Relaxed structures from a DFT study of CH3CCCCH3 adsorbed on Al-terminated RuAl(100)

They can include metastable forms and reference structures, such as a clean host or a free molecule. Learned potentials proposed many of the starting structures, and made any amorphous part.

A slab (Al48C5H6Ru36), relaxed in rev-vdW-DF2 with the first 48 atoms held:
95
Lattice="10.7907 0 0 -4.1503 9.9606 0 0 0 25" pbc="T T F"
Al 0 0 6
Al 4.15 0.83 6
Al 8.3 1.66 6
Al 1.66 2.49 6
Al 5.81 3.32 6
Al -0.83 4.15 6
Al 3.32 4.98 6
Al 7.471 5.81 6
Al 0.83 6.64 6
Al 4.98 7.471 6
Al -1.66 8.3 6
Al 2.49 9.131 6
Ru 2.075 0.415 7.496
Ru 6.225 1.245 7.496
Ru -0.415 2.075 7.496
Ru 3.735 2.905 7.496
Ru 7.886 3.735 7.496
Ru 1.245 4.565 7.496
Ru 5.395 5.395 7.496
Ru -1.245 6.225 7.496
Ru 2.905 7.056 7.496
Ru 7.055 7.886 7.496
Ru 0.415 8.716 7.496
Ru 4.565 9.546 7.496
Al 0 0 8.993
Al 4.15 0.83 8.993
Al 8.3 1.66 8.993
Al 1.66 2.49 8.993
Al 5.81 3.32 8.993
Al -0.83 4.15 8.993
Al 3.32 4.98 8.993
Al 7.471 5.81 8.993
Al 0.83 6.64 8.993
Al 4.98 7.471 8.993
Al -1.66 8.3 8.993
Al 2.49 9.131 8.993
Ru 2.075 0.415 10.489
Ru 6.225 1.245 10.489
Ru -0.415 2.075 10.489
Ru 3.735 2.905 10.489
Ru 7.886 3.735 10.489
Ru 1.245 4.565 10.489
Ru 5.395 5.395 10.489
Ru -1.245 6.225 10.489
Ru 2.905 7.056 10.489
Ru 7.055 7.886 10.489
Ru 0.415 8.716 10.489
Ru 4.565 9.546 10.489
Al 4.164 0.82 11.981
Al 8.277 1.651 11.989
Al 1.683 2.487 11.951
Al 5.825 3.312 11.982
Al -0.842 4.17 11.951
Al 3.332 4.96 11.951
Al 7.456 5.819 11.981
Al 0.807 6.644 11.951
Al 5.003 7.48 11.989
Al -1.673 8.311 11.982
Al 2.49 9.156 11.989
Al 6.641 9.936 11.989
Ru -0.401 2.096 13.422
Ru 2.891 7.034 13.42
Ru 3.75 2.896 13.501
Ru 1.245 4.565 13.515
Ru -1.26 6.235 13.501
Ru 4.565 9.546 13.537
Ru 2.067 0.423 13.553
Ru 6.257 1.223 13.598
Ru 7.896 3.731 13.553
Ru 5.385 5.4 13.553
Ru 7.023 7.906 13.598
Ru 0.423 8.707 13.553
Al 4.164 0.832 14.802
Al 1.673 2.501 14.765
Al 5.814 3.307 14.801
Al -0.825 4.166 14.766
Al 3.315 4.965 14.765
Al 7.467 5.824 14.802
Al 0.818 6.63 14.765
Al -1.674 8.299 14.801
Al 0 0.09 14.913
Al 8.384 1.695 14.914
Al 4.894 7.436 14.916
Al 2.492 9.037 14.917
C 4.567 9.548 15.801
C 9.444 0.676 16.377
C 3.842 8.461 16.382
C 9.631 0.951 17.852
C 3.666 8.195 17.86
H -0.551 1.861 17.987
H 3.063 7.283 18.007
H 10.156 0.132 18.372
H 8.676 1.121 18.377
H 4.626 8.034 18.378
H 3.141 9.016 18.378

A slab (Al48C5H6Ru36), relaxed in rev-vdW-DF2 with the first 48 atoms held:
95
Lattice="10.7907 0 0 -4.1503 9.9606 0 0 0 25" pbc="T T F"
Al 0 0 6
Al 4.15 0.83 6
Al 8.3 1.66 6
Al 1.66 2.49 6
Al 5.81 3.32 6
Al -0.83 4.15 6
Al 3.32 4.98 6
Al 7.471 5.81 6
Al 0.83 6.64 6
Al 4.98 7.471 6
Al -1.66 8.3 6
Al 2.49 9.131 6
Ru 2.075 0.415 7.496
Ru 6.225 1.245 7.496
Ru -0.415 2.075 7.496
Ru 3.735 2.905 7.496
Ru 7.886 3.735 7.496
Ru 1.245 4.565 7.496
Ru 5.395 5.395 7.496
Ru -1.245 6.225 7.496
Ru 2.905 7.056 7.496
Ru 7.055 7.886 7.496
Ru 0.415 8.716 7.496
Ru 4.565 9.546 7.496
Al 0 0 8.993
Al 4.15 0.83 8.993
Al 8.3 1.66 8.993
Al 1.66 2.49 8.993
Al 5.81 3.32 8.993
Al -0.83 4.15 8.993
Al 3.32 4.98 8.993
Al 7.471 5.81 8.993
Al 0.83 6.64 8.993
Al 4.98 7.471 8.993
Al -1.66 8.3 8.993
Al 2.49 9.131 8.993
Ru 2.075 0.415 10.489
Ru 6.225 1.245 10.489
Ru -0.415 2.075 10.489
Ru 3.735 2.905 10.489
Ru 7.886 3.735 10.489
Ru 1.245 4.565 10.489
Ru 5.395 5.395 10.489
Ru -1.245 6.225 10.489
Ru 2.905 7.056 10.489
Ru 7.055 7.886 10.489
Ru 0.415 8.716 10.489
Ru 4.565 9.546 10.489
Al -0.003 0.009 11.977
Al 4.154 0.812 11.98
Al 8.303 1.675 11.982
Al 1.659 2.479 11.969
Al 5.823 3.328 11.982
Al -0.83 4.112 11.967
Al 3.344 4.989 11.974
Al 7.432 5.795 11.976
Al 0.862 6.657 11.977
Al 4.959 7.464 11.98
Al -1.663 8.342 11.959
Al 2.481 9.12 11.984
Ru -1.254 6.231 13.366
Ru 2.075 0.414 13.538
Ru 6.227 1.243 13.529
Ru 3.746 2.896 13.523
Ru 1.253 4.576 13.473
Ru 7.05 7.865 13.507
Ru 4.558 9.553 13.528
Ru -0.413 2.091 13.564
Ru 7.91 3.781 13.586
Ru 5.418 5.403 13.564
Ru 2.872 7.043 13.577
Ru 0.404 8.665 13.594
Al 4.15 0.811 14.797
Al 8.299 1.682 14.803
Al 1.665 2.515 14.782
Al 5.824 3.326 14.802
Al -0.789 4.247 14.836
Al 3.323 4.969 14.785
Al 4.97 7.473 14.791
Al -1.689 8.245 14.781
Al 2.488 9.126 14.813
Al 6.644 9.943 14.786
Al 7.505 5.839 15.003
Al 0.764 6.561 15.005
C -0.035 5.681 16.728
C -2.563 6.4 16.854
C -1.304 6.033 16.954
H 1.513 4.207 17.148
H 6.886 8.052 17.274
C 0.719 4.764 17.677
C 7.511 7.32 17.817
H 0.065 4.035 18.184
H 1.216 5.364 18.457
H 6.826 6.737 18.454
H -2.592 7.873 18.476

A slab (Al48C5H6Ru36), relaxed in rev-vdW-DF2 with the first 48 atoms held:
95
Lattice="10.7907 0 0 -4.1503 9.9606 0 0 0 25" pbc="T T F"
Al 0 0 6
Al 4.15 0.83 6
Al 8.3 1.66 6
Al 1.66 2.49 6
Al 5.81 3.32 6
Al -0.83 4.15 6
Al 3.32 4.98 6
Al 7.471 5.81 6
Al 0.83 6.64 6
Al 4.98 7.471 6
Al -1.66 8.3 6
Al 2.49 9.131 6
Ru 2.075 0.415 7.496
Ru 6.225 1.245 7.496
Ru -0.415 2.075 7.496
Ru 3.735 2.905 7.496
Ru 7.886 3.735 7.496
Ru 1.245 4.565 7.496
Ru 5.395 5.395 7.496
Ru -1.245 6.225 7.496
Ru 2.905 7.056 7.496
Ru 7.055 7.886 7.496
Ru 0.415 8.716 7.496
Ru 4.565 9.546 7.496
Al 0 0 8.993
Al 4.15 0.83 8.993
Al 8.3 1.66 8.993
Al 1.66 2.49 8.993
Al 5.81 3.32 8.993
Al -0.83 4.15 8.993
Al 3.32 4.98 8.993
Al 7.471 5.81 8.993
Al 0.83 6.64 8.993
Al 4.98 7.471 8.993
Al -1.66 8.3 8.993
Al 2.49 9.131 8.993
Ru 2.075 0.415 10.489
Ru 6.225 1.245 10.489
Ru -0.415 2.075 10.489
Ru 3.735 2.905 10.489
Ru 7.886 3.735 10.489
Ru 1.245 4.565 10.489
Ru 5.395 5.395 10.489
Ru -1.245 6.225 10.489
Ru 2.905 7.056 10.489
Ru 7.055 7.886 10.489
Ru 0.415 8.716 10.489
Ru 4.565 9.546 10.489
Al 0.036 0.017 11.976
Al 4.128 0.823 11.976
Al 8.299 1.701 11.962
Al 1.649 2.481 11.983
Al 5.809 3.331 11.974
Al -0.83 4.133 11.982
Al 3.32 4.998 11.982
Al 7.471 5.8 11.974
Al 0.841 6.649 11.983
Al 4.982 7.429 11.963
Al -1.637 8.308 11.976
Al 2.454 9.114 11.976
Ru 4.565 9.546 13.361
Ru 6.219 1.23 13.489
Ru 3.726 2.914 13.525
Ru 1.245 4.565 13.53
Ru -1.236 6.216 13.525
Ru 7.062 7.9 13.488
Ru 2.049 0.405 13.569
Ru -0.434 2.026 13.594
Ru 7.885 3.726 13.552
Ru 5.396 5.405 13.553
Ru 2.924 7.104 13.594
Ru 0.441 8.725 13.569
Al 4.144 0.837 14.787
Al 8.264 1.581 14.807
Al 1.653 2.485 14.808
Al 5.809 3.299 14.785
Al -0.829 4.13 14.801
Al 3.32 5.001 14.801
Al 7.472 5.832 14.785
Al 0.838 6.646 14.807
Al 5.017 7.551 14.81
Al -1.654 8.293 14.787
Al 2.536 9.185 15.001
Al 6.594 9.905 15.002
C 5.826 9.169 16.783
C 3.302 9.908 16.788
C 4.564 9.538 16.951
H 6.004 1.514 17.207
H 7.281 7.609 17.202
C 6.721 0.867 17.745
C 6.559 8.249 17.74
H 7.4 1.512 18.327
H 5.882 7.599 18.317
H 6.131 0.27 18.459
H -3.648 8.848 18.459

A slab (Al48C5H6Ru36), relaxed in rev-vdW-DF2 with the first 48 atoms held:
95
Lattice="10.7907 0 0 -4.1503 9.9606 0 0 0 25" pbc="T T F"
Al 0 0 6
Al 4.15 0.83 6
Al 8.3 1.66 6
Al 1.66 2.49 6
Al 5.81 3.32 6
Al -0.83 4.15 6
Al 3.32 4.98 6
Al 7.471 5.81 6
Al 0.83 6.64 6
Al 4.98 7.471 6
Al -1.66 8.3 6
Al 2.49 9.131 6
Ru 2.075 0.415 7.496
Ru 6.225 1.245 7.496
Ru -0.415 2.075 7.496
Ru 3.735 2.905 7.496
Ru 7.886 3.735 7.496
Ru 1.245 4.565 7.496
Ru 5.395 5.395 7.496
Ru -1.245 6.225 7.496
Ru 2.905 7.056 7.496
Ru 7.055 7.886 7.496
Ru 0.415 8.716 7.496
Ru 4.565 9.546 7.496
Al 0 0 8.993
Al 4.15 0.83 8.993
Al 8.3 1.66 8.993
Al 1.66 2.49 8.993
Al 5.81 3.32 8.993
Al -0.83 4.15 8.993
Al 3.32 4.98 8.993
Al 7.471 5.81 8.993
Al 0.83 6.64 8.993
Al 4.98 7.471 8.993
Al -1.66 8.3 8.993
Al 2.49 9.131 8.993
Ru 2.075 0.415 10.489
Ru 6.225 1.245 10.489
Ru -0.415 2.075 10.489
Ru 3.735 2.905 10.489
Ru 7.886 3.735 10.489
Ru 1.245 4.565 10.489
Ru 5.395 5.395 10.489
Ru -1.245 6.225 10.489
Ru 2.905 7.056 10.489
Ru 7.055 7.886 10.489
Ru 0.415 8.716 10.489
Ru 4.565 9.546 10.489
Al 0.003 0.015 11.982
Al 4.153 0.808 11.979
Al 8.314 1.668 11.982
Al 1.66 2.449 11.976
Al 5.819 3.321 11.977
Al -0.866 4.135 11.966
Al 3.359 4.993 11.959
Al 7.46 5.806 11.97
Al 0.833 6.677 11.977
Al 4.962 7.466 11.98
Al -1.661 8.326 11.974
Al 2.484 9.119 11.984
Ru 1.253 4.56 13.365
Ru 6.235 1.242 13.528
Ru 3.719 2.893 13.506
Ru 5.394 5.394 13.539
Ru -1.238 6.237 13.474
Ru 7.043 7.891 13.523
Ru 4.563 9.546 13.529
Ru 2.074 0.439 13.564
Ru -0.382 2.115 13.587
Ru 7.899 3.743 13.563
Ru 2.864 7.025 13.594
Ru 0.416 8.681 13.576
Al 0 0.014 14.802
Al 4.157 0.822 14.791
Al 8.321 1.667 14.803
Al 5.792 3.316 14.786
Al -0.758 4.225 14.834
Al 3.279 4.931 14.783
Al 7.491 5.824 14.783
Al 4.963 7.463 14.797
Al -1.672 8.299 14.785
Al 2.487 9.126 14.812
Al 1.674 2.534 15.003
Al 0.784 6.551 15.004
C 0.289 5.483 16.732
C 1.926 3.426 16.848
C 1.103 4.447 16.955
H -1.672 6.337 17.15
H 3.958 2.793 17.271
C -0.846 5.828 17.681
C 3.051 3.115 17.811
H -1.26 4.948 18.2
H 2.762 2.276 18.465
H 3.314 3.97 18.455
H -0.486 6.53 18.451
